Relaxed point defects in BeZnSi2As4 (I-4)

Each is one defect in a periodic cell, named by the atoms that it adds and removes. Nearby atoms may have rearranged, and its site needn't be the most stable one. Unless it was free, the lattice is the bulk crystal's, which may come from another functional.

Ga in place of one Be atom (As24Be5GaSi12Zn6, charge +1), loosely relaxed in r2SCAN:
48
Lattice="2.732 -8.196 -5.4069 2.732 8.196 -5.4069 8.196 -2.732 5.4069" pbc="T T T"
Zn 5.425 -2.774 -8.079
As 6.92 -4.08 -6.702
As 4.033 -1.374 -6.696
As 9.497 -1.382 -6.699
As 6.911 1.383 -6.699
As 4.018 4.081 -6.7
Si 5.495 -5.439 -5.394
Be 2.739 -2.727 -5.4
Be 8.198 -2.724 -5.399
Si 5.478 0.002 -5.409
As 6.844 -6.905 -4.117
As 4.1 -4.022 -4.119
As 9.546 -4.031 -4.12
As 6.841 -1.438 -4.114
As 4.095 1.435 -4.135
As 9.546 1.426 -4.125
As 6.837 4.014 -4.131
As 12.241 -1.344 -4.02
As 4.162 6.806 -4.023
Zn 2.772 -0.043 -2.761
Si 5.491 -8.176 -2.675
Zn 8.195 -5.47 -2.704
Zn 2.779 -5.425 -2.672
Si 10.904 -2.752 -2.678
Si 5.47 -2.729 -2.697
Zn 8.192 -0.005 -2.708
Si 5.464 2.725 -2.708
As 1.397 1.42 -1.401
As 9.531 4.048 -1.402
As 9.638 -6.811 -1.289
As 6.757 -4.122 -1.304
As 4.168 -1.356 -1.296
As 9.616 -1.36 -1.295
As 6.744 1.337 -1.303
Si 8.175 -8.177 -0.021
Be 5.472 -5.464 0.006
Si 2.751 -2.76 -0.025
Si 8.181 -2.738 -0.013
Ga 0.004 -0.002 -0.007
Be 5.459 -0.006 0.001
Be 10.921 -0.012 -0.003
Si 8.163 2.709 0
As 9.557 -4.173 1.279
As 6.822 -1.298 1.282
As 9.564 1.298 1.274
Zn 5.418 -2.694 2.646
Si 8.206 -5.492 2.678
Si 8.175 0.024 2.682

Ga in place of one Be atom (As24Be5GaSi12Zn6, charge -1), loosely relaxed in r2SCAN:
48
Lattice="2.732 -8.196 -5.4069 2.732 8.196 -5.4069 8.196 -2.732 5.4069" pbc="T T T"
Zn 5.506 -2.703 -8.173
Si 8.191 -0.041 -8.116
As 6.947 -4.041 -6.712
As 4.051 -1.396 -6.695
As 9.485 -1.371 -6.693
As 6.93 1.358 -6.708
As 4.038 4.079 -6.702
Si 5.565 -5.433 -5.396
Be 2.757 -2.724 -5.374
Be 8.229 -2.712 -5.389
Si 5.484 0.001 -5.416
Si 10.9 0.026 -5.395
Be 8.181 2.735 -5.399
Si 5.426 5.468 -5.362
As 4.082 6.964 -4.176
As 6.875 -6.913 -4.081
As 4.127 -4.039 -4.112
As 9.567 -4.037 -4.105
As 6.844 -1.44 -4.1
As 4.11 1.433 -4.129
As 9.504 1.451 -4.124
As 6.822 4.015 -4.139
As 12.193 -1.329 -3.939
Zn 8.235 -5.478 -2.679
Zn 2.792 -5.434 -2.659
Si 5.483 -2.748 -2.678
Zn 2.819 -0.06 -2.74
Zn 8.193 -0.001 -2.69
Si 5.48 2.728 -2.69
Si 10.921 2.68 -2.718
Zn 8.16 5.456 -2.727
Si 10.91 -2.746 -2.639
As 1.508 1.402 -1.352
As 9.527 3.942 -1.365
As 9.668 -6.81 -1.256
As 6.772 -4.136 -1.283
As 4.177 -1.398 -1.27
As 9.606 -1.373 -1.269
As 6.725 1.308 -1.276
Ga 10.081 -10.125 -0.83
Si 8.176 -2.736 0.015
Be 5.453 -0.028 0.017
Be 10.921 0.001 0.002
Si 8.163 2.667 0.02
As 9.56 -4.176 1.312
As 6.843 -1.306 1.298
As 9.559 1.287 1.305
Si 8.216 -0.03 2.759

Ga in place of one Be atom (As24Be5GaSi12Zn6, charge +1), relaxed in HSE06:
48
Lattice="2.732 -8.196 -5.4069 2.732 8.196 -5.4069 8.196 -2.732 5.4069" pbc="T T T"
Zn 5.427 -2.778 -8.077
As 6.931 -4.081 -6.696
As 4.023 -1.373 -6.693
As 9.489 -1.376 -6.691
As 6.915 1.376 -6.691
As 4.012 4.088 -6.693
Si 5.5 -5.43 -5.39
Be 2.738 -2.73 -5.401
Be 8.2 -2.722 -5.395
Si 5.471 0 -5.413
As 6.843 -6.906 -4.124
As 4.099 -4.015 -4.12
As 9.552 -4.026 -4.126
As 6.831 -1.445 -4.125
As 4.103 1.444 -4.138
As 9.542 1.433 -4.13
As 6.832 4.001 -4.131
As 12.214 -1.343 -4.016
As 4.182 6.802 -4.017
Zn 2.777 -0.043 -2.765
Si 5.498 -8.17 -2.672
Zn 8.193 -5.459 -2.704
Zn 2.771 -5.429 -2.672
Si 10.894 -2.756 -2.67
Si 5.471 -2.73 -2.7
Zn 8.193 -0.016 -2.714
Si 5.464 2.723 -2.702
As 1.404 1.438 -1.402
As 9.532 4.024 -1.405
As 9.644 -6.812 -1.291
As 6.751 -4.111 -1.295
As 4.179 -1.36 -1.295
As 9.625 -1.359 -1.284
As 6.739 1.332 -1.304
Si 8.172 -8.166 -0.026
Be 5.471 -5.461 0.004
Si 2.76 -2.763 -0.028
Si 8.184 -2.736 -0.011
Ga 0.003 -0.001 -0.003
Be 5.459 -0.006 0.002
Be 10.925 -0.009 0.001
Si 8.154 2.7 0
As 9.556 -4.179 1.27
As 6.825 -1.291 1.276
As 9.56 1.291 1.267
Zn 5.419 -2.697 2.649
Si 8.212 -5.496 2.67
Si 8.175 0.027 2.678

Ga in place of one Be atom (As24Be5GaSi12Zn6, atomic moments summing to 0.3 μB), relaxed in HSE06:
48
Lattice="2.732 -8.196 -5.4069 2.732 8.196 -5.4069 8.196 -2.732 5.4069" pbc="T T T"
Zn 5.419 -2.769 -8.085
As 6.93 -4.061 -6.707
As 4.004 -1.355 -6.712
As 9.487 -1.362 -6.68
As 6.909 1.381 -6.708
As 4.003 4.097 -6.684
Si 5.503 -5.398 -5.376
Be 8.194 -2.707 -5.398
Si 5.46 0.007 -5.416
As 6.845 -6.907 -4.135
As 4.065 -3.996 -4.131
As 9.531 -4.015 -4.138
As 6.828 -1.436 -4.133
As 4.083 1.451 -4.147
As 9.526 1.46 -4.132
As 6.847 4.002 -4.141
As 12.211 -1.344 -4.034
As 4.177 6.807 -4.024
Zn 2.76 -0.037 -2.761
Si 5.503 -8.171 -2.679
Zn 8.183 -5.45 -2.703
Zn 2.749 -5.42 -2.676
Si 5.459 -2.723 -2.711
Si 10.868 -2.734 -2.684
Zn 8.185 -0.003 -2.716
Si 5.445 2.745 -2.722
As 1.403 1.47 -1.409
As 9.531 4.035 -1.407
As 9.631 -6.806 -1.288
As 6.748 -4.088 -1.299
As 4.166 -1.36 -1.298
As 9.615 -1.349 -1.286
As 6.714 1.351 -1.32
Si 8.163 -8.152 -0.003
Be 5.473 -5.449 -0.009
Be 10.915 -5.446 -0.001
Si 2.752 -2.764 -0.012
Si 8.175 -2.708 0.012
Ga 0.015 0.016 -0.009
Be 5.439 0.007 -0.009
Be 10.916 0 0.005
Si 8.137 2.712 -0.003
As 9.56 -4.181 1.258
As 6.78 -1.261 1.272
As 9.552 1.3 1.26
Si 8.216 -5.487 2.669
Zn 5.409 -2.685 2.657
Si 8.156 0.04 2.671

Ga in place of one Be atom (As24Be5GaSi12Zn6, charge -1), relaxed in HSE06:
48
Lattice="2.732 -8.196 -5.4069 2.732 8.196 -5.4069 8.196 -2.732 5.4069" pbc="T T T"
Zn 5.518 -2.697 -8.187
Si 8.192 -0.06 -8.123
As 6.958 -4.037 -6.709
As 4.054 -1.397 -6.69
As 9.487 -1.358 -6.68
As 6.949 1.342 -6.707
As 4.035 4.092 -6.693
Si 5.577 -5.423 -5.39
Be 2.757 -2.726 -5.378
Be 8.233 -2.706 -5.391
Si 5.484 0.005 -5.417
Si 10.903 0.034 -5.386
Be 2.731 2.735 -5.405
Be 8.183 2.733 -5.403
Si 5.427 5.471 -5.349
As 4.076 6.988 -4.204
As 6.864 -6.928 -4.088
As 4.129 -4.033 -4.114
As 9.571 -4.028 -4.111
As 6.837 -1.448 -4.111
As 4.114 1.443 -4.13
As 9.498 1.456 -4.125
As 6.821 4.003 -4.15
As 12.18 -1.33 -3.931
Zn 8.23 -5.477 -2.686
Si 5.477 -2.739 -2.678
Zn 2.812 -0.064 -2.747
Zn 8.187 -0.007 -2.688
Si 5.482 2.731 -2.69
Si 10.927 2.674 -2.728
Zn 8.154 5.456 -2.727
Zn 2.792 -5.438 -2.65
Si 10.905 -2.755 -2.629
As 9.524 3.919 -1.372
As 9.672 -6.819 -1.251
As 6.763 -4.127 -1.285
As 4.176 -1.4 -1.257
As 9.613 -1.374 -1.261
As 6.712 1.311 -1.271
As 1.513 1.416 -1.346
Ga 10.091 -10.144 -0.813
Si 8.168 -2.731 0.012
Be 5.456 -0.032 0.022
Si 8.155 2.659 0.024
As 9.55 -4.181 1.293
As 6.848 -1.298 1.306
As 9.562 1.282 1.296
Si 8.221 -0.025 2.76
